Relaxed structures: Fm-3m Ba2MgWO6(100) on I4/mcm Ba3TiS5(001)

2 cells of Ba2MgWO6(100) on 1 of Ba3TiS5(001), with [010] along [100]; the film is strained by +4.4% and +4.4% in the plane and −2.7% along its normal. The learned potential PET-MAD placed the film on the substrate, for up to three pairs of terminations. DFT then relaxed up to 6 Å on each side of the interface, with the rest of the substrate held and the rest of the film rigid, and the same atoms of each slab alone.

The interface (38 Ba, 10 Mg, 60 O, 30 S, 6 Ti and 10 W atoms), relaxed in r2SCAN+rVV10:
154
Lattice="8.4275 0 0 0 8.4275 0 0 0 56" pbc="T T F"
S 3.976 4.101 7.519
Ba 3.47 6.873 7.796
Ba 1.348 3.05 7.907
S 2.66 0.915 9.659
S 1.265 5.568 9.701
S 7.304 2.8 9.846
S 5.559 7.115 9.91
Ti 0.041 4.239 11.087
Ba 4.325 4.189 11.111
Ti 4.16 8.4 11.093
Ba 8.389 0.002 11.399
S 5.363 1.309 12.452
S 1.359 3.022 12.453
S 7.19 5.414 12.523
S 2.994 7.146 12.534
S 0 0 14.587
Ba 2.854 1.36 14.587
Ba 7.067 2.854 14.587
S 4.214 4.214 14.587
Ba 1.36 5.574 14.587
Ba 5.574 7.067 14.587
S 5.47 1.257 16.695
S 1.257 2.957 16.695
S 7.171 5.47 16.695
S 2.957 7.171 16.695
Ba 0 0 18.055
Ti 4.214 0 18.055
Ti 0 4.214 18.055
Ba 4.214 4.214 18.055
S 2.957 1.257 19.414
S 7.171 2.957 19.414
S 1.257 5.47 19.414
S 5.47 7.171 19.414
S 0 0 21.522
Ba 5.574 1.36 21.522
Ba 1.36 2.854 21.522
S 4.214 4.214 21.522
Ba 7.067 5.574 21.522
Ba 2.854 7.067 21.522
S 1.122 5.331 23.534
S 7.073 2.859 23.625
S 3.131 1.34 23.668
S 5.553 7.325 23.665
Ba 4.197 4.321 24.638
Ba 0.103 8.402 24.638
Ti 8.323 4.095 25.029
Ti 4.26 0.033 25.147
S 2.784 7 25.846
S 1.085 2.594 26.188
S 6.833 5.283 26.203
S 5.233 0.955 27.095
S 1.059 5.187 28.449
Ba 7.332 3.053 28.692
Ba 3 2.942 28.831
Ba 7.256 7.138 28.841
O 0.909 0.719 28.943
O 5.004 5.014 28.944
Ba 3.112 7.237 28.891
O 5.176 7.054 30.75
W 0.909 0.843 30.79
O 2.939 0.868 30.754
O 7.352 0.861 30.765
O 0.943 2.786 30.786
O 5.151 3.044 30.77
W 5.14 5.036 30.79
O 7.082 5.054 30.778
Mg 0.994 5.104 30.874
O 3.204 5.064 30.947
O 0.93 7.336 30.94
Mg 5.178 0.896 30.958
O 0.933 0.891 32.742
O 5.195 5.051 32.742
Ba 3.026 2.951 32.802
Ba 7.276 2.977 32.787
Ba 3.047 7.174 32.804
Ba 7.254 7.15 32.802
O 5.148 0.839 32.869
O 0.917 5.043 32.858
Mg 0.935 0.847 34.773
W 5.151 0.847 34.772
O 7.099 0.802 34.772
O 3.205 0.89 34.775
O 5.194 2.794 34.771
O 0.891 3.113 34.774
O 2.885 5.016 34.772
W 0.937 5.061 34.772
Mg 5.149 5.06 34.773
O 7.418 5.104 34.775
O 0.981 7.008 34.771
O 5.105 7.327 34.774
O 5.153 0.848 36.692
Ba 3.044 2.955 36.738
Ba 7.256 2.955 36.737
O 0.939 5.061 36.692
Ba 3.042 7.169 36.737
Ba 7.258 7.168 36.738
O 0.938 0.844 36.782
O 5.151 5.058 36.782
W 0.937 0.847 38.701
O 2.885 0.802 38.702
Mg 5.149 0.847 38.702
O 7.418 0.89 38.704
O 0.981 2.794 38.7
O 5.105 3.113 38.703
O 7.099 5.016 38.702
Mg 0.935 5.06 38.702
O 3.205 5.104 38.704
W 5.151 5.061 38.701
O 5.194 7.008 38.7
O 0.891 7.327 38.703
O 0.939 0.848 40.622
O 5.153 5.061 40.622
O 5.151 0.844 40.711
Ba 3.042 2.955 40.666
Ba 7.258 2.955 40.667
O 0.938 5.058 40.711
Ba 3.044 7.168 40.667
Ba 7.256 7.169 40.666
Mg 0.935 0.847 42.631
W 5.151 0.847 42.63
O 7.099 0.802 42.631
O 3.205 0.89 42.633
O 5.194 2.794 42.629
O 0.891 3.113 42.633
O 2.885 5.016 42.631
W 0.937 5.061 42.63
Mg 5.149 5.06 42.631
O 7.418 5.104 42.633
O 0.981 7.008 42.629
O 5.105 7.327 42.633
O 5.154 0.852 44.53
O 0.941 5.065 44.53
Ba 7.256 2.954 44.569
Ba 3.043 7.167 44.569
O 0.938 0.843 44.709
Ba 3.044 2.952 44.714
O 5.152 5.057 44.709
Ba 7.258 7.166 44.714
Mg 5.152 0.845 46.434
Mg 0.938 5.059 46.434
O 2.939 0.78 46.617
O 7.364 0.913 46.624
O 0.874 2.848 46.612
O 5.213 3.062 46.628
O 7.153 4.994 46.617
O 3.15 5.127 46.624
O 5.088 7.061 46.612
O 1 7.275 46.628
W 0.935 0.845 46.682
W 5.149 5.058 46.682
Ba 7.269 2.965 48.279
Ba 3.055 7.179 48.279
O 0.944 0.853 48.487
O 5.157 5.067 48.487

The strained slab of Fm-3m Ba2MgWO6(100) alone (20 Ba, 10 Mg, 60 O and 10 W atoms), relaxed in r2SCAN+rVV10:
100
Lattice="8.4275 0 0 0 8.4275 0 0 0 33.6" pbc="T T F"
O 1.038 0.741 7.017
O 5.252 4.955 7.017
Ba 7.152 3.055 7.221
Ba 2.938 7.268 7.221
W 0.885 0.892 8.821
O 7.389 0.907 8.847
O 0.876 2.814 8.845
O 3.175 5.12 8.846
W 5.098 5.105 8.821
O 5.089 7.028 8.846
O 2.966 0.772 8.905
O 5.214 3.027 8.905
O 7.18 4.986 8.905
O 1 7.24 8.905
Mg 5.033 0.96 9.078
Mg 0.819 5.174 9.078
O 0.951 0.827 10.783
Ba 3.012 2.977 10.792
O 5.165 5.041 10.783
Ba 7.226 7.19 10.791
Ba 7.222 2.986 10.942
Ba 3.009 7.2 10.942
O 5.171 0.819 10.965
O 0.958 5.032 10.965
Mg 0.935 0.84 12.865
W 5.151 0.841 12.865
O 7.099 0.795 12.865
O 3.204 0.884 12.867
O 5.194 2.787 12.863
O 0.89 3.107 12.867
O 2.885 5.009 12.865
W 0.937 5.055 12.865
Mg 5.148 5.053 12.865
O 7.418 5.097 12.867
O 0.98 7.001 12.863
O 5.104 7.32 12.867
O 5.153 0.841 14.785
Ba 3.044 2.948 14.831
Ba 7.255 2.949 14.83
O 0.939 5.055 14.785
Ba 3.041 7.162 14.83
Ba 7.257 7.162 14.831
O 0.937 0.838 14.874
O 5.151 5.051 14.874
W 0.937 0.841 16.794
O 2.885 0.795 16.794
Mg 5.148 0.84 16.794
O 7.418 0.884 16.797
O 0.98 2.787 16.793
O 5.104 3.107 16.796
O 7.099 5.009 16.794
Mg 0.935 5.053 16.794
O 3.204 5.097 16.797
W 5.151 5.055 16.794
O 5.194 7.001 16.793
O 0.89 7.32 16.796
O 0.939 0.841 18.714
O 5.153 5.055 18.714
O 5.151 0.838 18.803
Ba 3.041 2.949 18.759
Ba 7.257 2.948 18.76
O 0.937 5.051 18.803
Ba 3.044 7.162 18.76
Ba 7.255 7.162 18.759
Mg 0.935 0.84 20.724
W 5.151 0.841 20.723
O 7.099 0.795 20.723
O 3.204 0.884 20.726
O 5.194 2.787 20.722
O 0.89 3.107 20.725
O 2.885 5.009 20.723
W 0.937 5.055 20.723
Mg 5.148 5.053 20.724
O 7.418 5.097 20.726
O 0.98 7.001 20.722
O 5.104 7.32 20.725
O 5.154 0.845 22.623
O 0.94 5.059 22.623
Ba 7.256 2.947 22.662
Ba 3.042 7.161 22.662
O 0.938 0.837 22.801
Ba 3.044 2.946 22.807
O 5.151 5.051 22.801
Ba 7.257 7.16 22.807
Mg 5.152 0.838 24.527
Mg 0.938 5.052 24.527
O 2.938 0.773 24.709
O 7.363 0.907 24.717
O 0.873 2.841 24.705
O 5.213 3.055 24.72
O 7.152 4.987 24.709
O 3.149 5.12 24.717
O 5.087 7.055 24.705
O 0.999 7.269 24.72
W 0.935 0.838 24.774
W 5.149 5.051 24.774
Ba 7.268 2.958 26.371
Ba 3.055 7.172 26.371
O 0.943 0.846 26.58
O 5.157 5.06 26.58

The interface (38 Ba, 10 Mg, 60 O, 30 S, 6 Ti and 10 W atoms), relaxed in r2SCAN+rVV10:
154
Lattice="8.4275 0 0 0 8.4275 0 0 0 53.76" pbc="T T F"
S 3.976 4.101 6.551
Ba 3.47 6.873 6.827
Ba 1.348 3.05 6.939
S 2.66 0.915 8.691
S 1.265 5.568 8.732
S 7.304 2.8 8.877
S 5.559 7.115 8.941
Ti 0.041 4.239 10.118
Ba 4.325 4.189 10.142
Ti 4.16 8.4 10.124
Ba 8.389 0.002 10.43
S 5.363 1.309 11.483
S 1.359 3.022 11.485
S 7.19 5.414 11.554
S 2.994 7.146 11.565
S 0 0 13.618
Ba 2.854 1.36 13.618
Ba 7.067 2.854 13.618
S 4.214 4.214 13.618
Ba 1.36 5.574 13.618
Ba 5.574 7.067 13.618
S 5.47 1.257 15.726
S 1.257 2.957 15.726
S 7.171 5.47 15.726
S 2.957 7.171 15.726
Ba 0 0 17.086
Ti 4.214 0 17.086
Ti 0 4.214 17.086
Ba 4.214 4.214 17.086
S 2.957 1.257 18.445
S 7.171 2.957 18.445
S 1.257 5.47 18.445
S 5.47 7.171 18.445
S 0 0 20.553
Ba 5.574 1.36 20.553
Ba 1.36 2.854 20.553
S 4.214 4.214 20.553
Ba 7.067 5.574 20.553
Ba 2.854 7.067 20.553
S 3.008 1.25 22.626
S 1.262 5.42 22.627
S 7.11 3.067 22.705
S 5.458 7.123 22.651
Ba 8.375 0.002 23.749
Ba 4.217 4.134 23.806
Ti 4.231 8.399 24.046
Ti 8.398 4.31 24.112
S 2.777 7.226 25.328
S 5.473 1.225 25.354
S 1.229 2.922 25.38
S 7.462 5.777 25.487
S 4.426 3.89 27.143
Ba 2.786 1.235 27.259
Ba 1.667 5.378 27.408
O 1.688 7.755 28.893
O 4.215 1.64 29.437
O 2.263 3.542 29.397
W 4.322 3.579 29.38
O 8.408 1.239 29.536
O 8.419 5.859 29.492
Mg 8.288 3.291 29.578
O 6.207 3.519 29.633
Mg 4.588 7.493 29.596
O 6.54 7.744 29.577
O 4.221 5.543 29.662
W 8.412 7.754 29.677
Ba 2.248 1.522 31.37
Ba 6.217 1.474 31.43
O 4.193 3.519 31.413
Ba 2.19 5.499 31.411
O 0.27 7.735 31.45
O 0.041 3.501 31.513
Ba 6.341 5.501 31.466
O 4.185 7.794 31.485
O 4.25 1.262 33.443
O 0.036 1.554 33.423
W 0.042 3.498 33.43
O 1.992 3.503 33.428
Mg 4.234 3.507 33.413
O 6.514 3.509 33.431
O 0.042 5.452 33.415
O 4.246 5.79 33.413
W 4.237 7.731 33.421
O 6.195 7.731 33.366
O 2.305 7.736 33.452
Mg 0.077 7.753 33.451
O 0.045 3.515 35.335
O 4.259 7.729 35.335
Ba 2.15 1.408 35.381
Ba 6.362 1.409 35.38
O 4.257 3.512 35.424
Ba 2.148 5.623 35.38
Ba 6.364 5.622 35.381
O 0.043 7.725 35.424
O 0.087 1.247 37.343
O 4.211 1.567 37.346
Mg 0.041 3.514 37.344
W 4.257 3.515 37.344
O 6.205 3.469 37.344
O 2.311 3.558 37.347
O 4.3 5.461 37.343
O 8.425 5.781 37.346
W 0.043 7.729 37.344
O 1.992 7.683 37.344
Mg 4.255 7.728 37.344
O 6.524 7.771 37.347
Ba 2.148 1.409 39.309
Ba 6.364 1.408 39.31
O 4.259 3.515 39.264
Ba 2.15 5.622 39.31
Ba 6.362 5.623 39.309
O 0.045 7.729 39.264
O 0.043 3.512 39.353
O 4.257 7.725 39.353
O 4.3 1.247 41.272
O 8.425 1.567 41.275
W 0.043 3.515 41.273
O 1.992 3.469 41.273
Mg 4.255 3.514 41.274
O 6.524 3.558 41.276
O 0.087 5.461 41.272
O 4.211 5.781 41.275
Mg 0.041 7.728 41.274
W 4.257 7.729 41.273
O 6.205 7.683 41.273
O 2.311 7.771 41.276
Ba 2.158 1.407 43.222
Ba 6.369 1.405 43.221
O 0.064 3.517 43.189
Ba 2.155 5.619 43.221
Ba 6.372 5.621 43.222
O 4.277 7.731 43.189
O 4.197 3.515 43.274
O 8.411 7.728 43.274
O 6.188 3.514 45.117
O 1.974 7.728 45.117
O 0.05 1.259 45.191
O 4.263 1.565 45.196
W 4.256 3.515 45.203
O 4.264 5.472 45.191
O 0.049 5.778 45.196
W 0.042 7.728 45.203
Mg 0.126 3.501 45.26
O 2.298 3.519 45.253
Mg 4.34 7.715 45.26
O 6.511 7.733 45.253
Ba 2.304 1.26 47.058
Ba 6.506 1.54 47.05
O 4.322 3.52 47.102
Ba 6.517 5.473 47.058
Ba 2.292 5.753 47.05
O 0.108 7.733 47.102
O 8.158 3.519 47.223
O 3.944 7.733 47.223

The strained slab of Fm-3m Ba2MgWO6(100) alone (20 Ba, 10 Mg, 60 O and 10 W atoms), relaxed in r2SCAN+rVV10:
100
Lattice="8.4275 0 0 0 8.4275 0 0 0 32" pbc="T T F"
O 0.1 1.133 7.14
O 4.188 1.709 7.143
O 6.07 3.59 7.141
O 6.645 7.678 7.142
O 2.294 3.591 7.167
Mg 0.249 3.741 7.17
O 4.188 5.484 7.164
O 0.098 5.786 7.167
Mg 4.038 7.529 7.17
O 1.992 7.679 7.166
W 4.213 3.567 7.346
W 0.075 7.704 7.346
Ba 6.357 1.422 8.903
Ba 2.143 1.422 9.017
Ba 6.356 5.636 9.019
O 0.027 3.516 9.13
Ba 2.144 5.636 9.145
O 4.259 7.748 9.13
O 4.217 3.564 9.155
O 0.072 7.708 9.156
O 4.267 1.276 11.059
O 0.019 1.565 11.063
W 0.022 3.514 11.063
O 1.973 3.511 11.064
Mg 4.281 3.498 11.122
O 6.502 3.519 11.062
O 0.027 5.463 11.063
O 4.259 5.805 11.066
O 2.315 7.759 11.065
W 4.264 7.757 11.063
O 6.213 7.75 11.061
Mg 8.425 7.782 11.122
Ba 2.143 1.423 13.028
Ba 6.354 1.423 13.028
O 0.038 3.529 12.983
Ba 2.14 5.637 13.028
Ba 6.356 5.636 13.028
O 4.251 7.743 12.983
O 4.25 3.526 13.072
O 0.036 7.739 13.072
O 0.079 1.262 14.991
O 4.203 1.581 14.994
Mg 0.034 3.528 14.992
W 4.25 3.529 14.992
O 6.198 3.483 14.992
O 2.303 3.572 14.995
O 4.293 5.475 14.991
O 8.417 5.795 14.994
W 0.036 7.743 14.992
O 1.984 7.697 14.992
Mg 4.247 7.742 14.992
O 6.517 7.786 14.995
O 4.251 3.529 16.912
O 0.038 7.743 16.912
Ba 2.14 1.423 16.957
Ba 6.356 1.423 16.958
O 0.036 3.526 17.001
Ba 2.143 5.636 16.958
Ba 6.354 5.637 16.957
O 4.25 7.739 17.001
O 4.293 1.262 18.92
O 8.417 1.581 18.923
W 0.036 3.529 18.921
O 1.984 3.483 18.921
Mg 4.247 3.528 18.922
O 6.517 3.572 18.924
O 0.079 5.475 18.92
O 4.203 5.795 18.923
Mg 0.034 7.742 18.922
W 4.25 7.743 18.921
O 6.198 7.697 18.921
O 2.303 7.786 18.924
O 0.056 3.532 20.837
O 4.27 7.745 20.837
Ba 2.15 1.421 20.87
Ba 6.362 1.419 20.869
O 4.189 3.529 20.922
Ba 2.148 5.633 20.869
Ba 6.364 5.635 20.87
O 8.403 7.743 20.922
O 0.043 1.273 22.839
O 4.255 1.579 22.844
O 6.18 3.528 22.765
O 4.256 5.487 22.839
O 0.041 5.793 22.844
O 1.966 7.742 22.765
Mg 0.118 3.515 22.908
O 2.29 3.533 22.901
W 4.248 3.529 22.851
W 0.035 7.742 22.851
Mg 4.332 7.729 22.908
O 6.504 7.747 22.901
Ba 2.296 1.274 24.706
Ba 6.498 1.554 24.698
O 4.314 3.534 24.75
Ba 6.51 5.487 24.706
Ba 2.284 5.767 24.698
O 0.1 7.747 24.75
O 8.15 3.533 24.871
O 3.937 7.747 24.871

The interface (38 Ba, 10 Mg, 60 O, 30 S, 6 Ti and 10 W atoms), relaxed in r2SCAN+rVV10:
154
Lattice="8.4275 0 0 0 8.4275 0 0 0 53.76" pbc="T T F"
S 3.976 4.101 6.504
Ba 3.47 6.873 6.78
Ba 1.348 3.05 6.892
S 2.66 0.915 8.644
S 1.265 5.568 8.685
S 7.304 2.8 8.831
S 5.559 7.115 8.895
Ti 0.041 4.239 10.072
Ba 4.325 4.189 10.095
Ti 4.16 8.4 10.078
Ba 8.389 0.002 10.384
S 5.363 1.309 11.437
S 1.359 3.022 11.438
S 7.19 5.414 11.508
S 2.994 7.146 11.518
S 0 0 13.572
Ba 2.854 1.36 13.572
Ba 7.067 2.854 13.572
S 4.214 4.214 13.572
Ba 1.36 5.574 13.572
Ba 5.574 7.067 13.572
S 5.47 1.257 15.68
S 1.257 2.957 15.68
S 7.171 5.47 15.68
S 2.957 7.171 15.68
Ba 0 0 17.039
Ti 4.214 0 17.039
Ti 0 4.214 17.039
Ba 4.214 4.214 17.039
S 2.957 1.257 18.399
S 7.171 2.957 18.399
S 1.257 5.47 18.399
S 5.47 7.171 18.399
S 0 0 20.506
Ba 5.574 1.36 20.506
Ba 1.36 2.854 20.506
S 4.214 4.214 20.506
Ba 7.067 5.574 20.506
Ba 2.854 7.067 20.506
S 7.147 3 22.541
S 3.048 1.347 22.627
S 5.368 7.137 22.572
S 1.319 5.374 22.697
Ba 8.402 0.021 23.683
Ba 4.304 4.241 23.928
Ti 4.239 0.025 23.999
Ti 8.362 4.165 24.022
S 5.699 1.194 25.236
S 7.137 5.617 25.217
S 1.024 2.781 25.445
S 2.7 7.501 25.37
Ba 1.167 5.494 27.016
Ba 3.439 1.526 27.174
S 3.998 4.343 27.218
Ba 6.301 3.659 29.44
O 4.511 1.409 29.505
O 0.49 5.807 29.458
Ba 6.537 7.928 29.648
O 0.406 1.547 29.664
O 4.574 6.057 29.775
Ba 2.387 3.715 29.886
Ba 2.377 7.811 29.885
Mg 4.507 1.5 31.539
W 0.261 1.588 31.542
O 6.759 1.567 31.507
O 4.546 3.862 31.498
Mg 0.199 5.772 31.494
O 2.249 1.559 31.622
O 0.269 3.522 31.579
O 2.608 5.791 31.643
W 4.565 5.821 31.618
O 6.515 5.793 31.573
O 0.258 8.041 31.571
O 4.535 7.784 31.741
O 0.274 1.57 33.488
Ba 6.628 3.676 33.544
O 4.585 5.759 33.534
O 4.53 1.616 33.593
Ba 2.402 3.676 33.583
O 0.307 5.787 33.589
Ba 2.387 7.912 33.585
Ba 6.648 7.908 33.576
O 6.471 1.536 35.507
Mg 0.307 1.581 35.508
O 2.576 1.625 35.51
W 4.523 1.582 35.507
O 4.566 3.528 35.506
O 0.263 3.848 35.509
W 0.309 5.796 35.507
O 2.257 5.75 35.507
Mg 4.521 5.795 35.508
O 6.79 5.838 35.51
O 0.352 7.742 35.506
O 4.477 8.062 35.509
O 4.525 1.582 37.428
O 0.311 5.796 37.428
O 0.309 1.579 37.517
Ba 2.416 3.689 37.473
Ba 6.627 3.69 37.472
O 4.523 5.792 37.517
Ba 2.414 7.903 37.472
Ba 6.63 7.903 37.473
O 2.257 1.536 39.437
W 0.309 1.582 39.436
Mg 4.521 1.581 39.437
O 6.79 1.625 39.439
O 0.352 3.528 39.435
O 4.477 3.848 39.438
Mg 0.307 5.795 39.437
O 2.576 5.838 39.439
W 4.523 5.796 39.436
O 6.471 5.75 39.437
O 4.566 7.742 39.435
O 0.263 8.062 39.438
O 0.311 1.582 41.357
O 4.523 1.579 41.446
Ba 2.414 3.69 41.401
Ba 6.63 3.689 41.402
O 0.309 5.792 41.446
O 4.525 5.796 41.357
Ba 2.416 7.903 41.402
Ba 6.627 7.903 41.401
Mg 0.302 1.585 43.313
Mg 4.516 5.799 43.313
O 2.576 1.591 43.368
W 4.522 1.582 43.366
O 6.475 1.574 43.366
O 4.531 3.531 43.364
O 0.301 3.846 43.368
W 0.309 5.796 43.366
O 2.261 5.788 43.366
O 6.789 5.805 43.368
O 0.317 7.745 43.364
O 4.515 8.059 43.368
O 0.311 1.581 45.288
O 4.525 1.583 45.297
O 0.311 5.797 45.297
O 4.525 5.795 45.288
Ba 2.421 3.688 45.422
Ba 6.63 3.688 45.421
Ba 2.417 7.902 45.421
Ba 6.635 7.902 45.422
W 0.312 1.583 47.102
W 4.526 5.797 47.102
O 2.21 1.581 47.284
Mg 4.527 1.574 47.272
O 6.842 1.582 47.282
O 0.312 3.483 47.28
O 4.525 3.901 47.285
Mg 0.313 5.788 47.272
O 2.629 5.796 47.282
O 6.423 5.795 47.284
O 4.526 7.697 47.28
O 0.311 8.115 47.285

The strained slab of Fm-3m Ba2MgWO6(100) alone (20 Ba, 10 Mg, 60 O and 10 W atoms), relaxed in r2SCAN+rVV10:
100
Lattice="8.4275 0 0 0 8.4275 0 0 0 32" pbc="T T F"
O 4.19 1.571 7.142
O 8.404 5.784 7.142
O 0.364 1.568 7.257
Ba 2.543 3.544 7.312
Ba 6.759 3.815 7.311
O 4.578 5.781 7.256
Ba 6.757 7.757 7.312
Ba 2.544 8.029 7.311
Mg 4.593 1.574 9.1
O 6.761 1.576 9.106
Mg 0.379 5.788 9.1
O 2.548 5.79 9.105
W 0.295 1.57 9.159
O 0.31 3.522 9.168
O 4.513 3.831 9.171
W 4.509 5.784 9.159
O 4.524 7.736 9.168
O 0.299 8.045 9.171
O 2.222 1.565 9.251
O 6.436 5.779 9.251
O 0.23 1.571 11.088
O 4.444 5.785 11.088
O 4.525 1.569 11.168
Ba 2.405 3.679 11.152
Ba 6.62 3.677 11.151
O 0.311 5.783 11.168
Ba 2.407 7.891 11.152
Ba 6.619 7.893 11.152
O 6.455 1.526 13.086
Mg 0.291 1.57 13.086
O 2.56 1.614 13.088
W 4.507 1.571 13.085
O 4.55 3.518 13.084
O 0.246 3.837 13.087
O 2.241 5.74 13.086
W 0.293 5.785 13.085
Mg 4.505 5.784 13.086
O 6.774 5.828 13.088
O 0.336 7.731 13.084
O 4.46 8.051 13.087
O 4.509 1.572 15.006
O 0.295 5.785 15.006
O 0.293 1.568 15.095
Ba 2.4 3.679 15.051
Ba 6.611 3.679 15.05
O 4.507 5.782 15.095
Ba 2.397 7.893 15.05
Ba 6.613 7.892 15.051
O 2.241 1.526 17.015
W 0.293 1.571 17.014
Mg 4.505 1.57 17.015
O 6.774 1.614 17.017
O 0.336 3.518 17.013
O 4.46 3.837 17.017
O 6.455 5.74 17.015
Mg 0.291 5.784 17.015
O 2.56 5.828 17.017
W 4.507 5.785 17.014
O 4.55 7.731 17.013
O 0.246 8.051 17.017
O 0.295 1.572 18.935
O 4.509 5.785 18.935
O 4.507 1.568 19.024
Ba 2.397 3.679 18.979
Ba 6.613 3.679 18.98
O 0.293 5.782 19.024
Ba 2.4 7.892 18.98
Ba 6.611 7.893 18.979
Mg 0.286 1.575 20.891
O 2.559 1.581 20.946
W 4.506 1.572 20.944
O 6.459 1.564 20.944
O 4.514 3.521 20.942
O 0.285 3.835 20.946
W 0.292 5.786 20.944
O 2.245 5.778 20.944
Mg 4.5 5.789 20.891
O 6.773 5.795 20.946
O 0.301 7.734 20.942
O 4.498 8.049 20.946
O 0.295 1.57 22.866
O 4.509 1.573 22.875
O 0.295 5.787 22.875
O 4.509 5.784 22.866
Ba 2.405 3.678 23
Ba 6.614 3.678 23
Ba 2.4 7.891 23
Ba 6.618 7.892 23
W 0.296 1.572 24.68
W 4.51 5.786 24.68
O 2.193 1.571 24.862
Mg 4.511 1.563 24.85
O 6.826 1.571 24.86
O 0.296 3.473 24.859
O 4.509 3.89 24.863
Mg 0.297 5.777 24.85
O 2.612 5.785 24.86
O 6.407 5.784 24.862
O 4.509 7.686 24.859
O 0.295 8.104 24.863
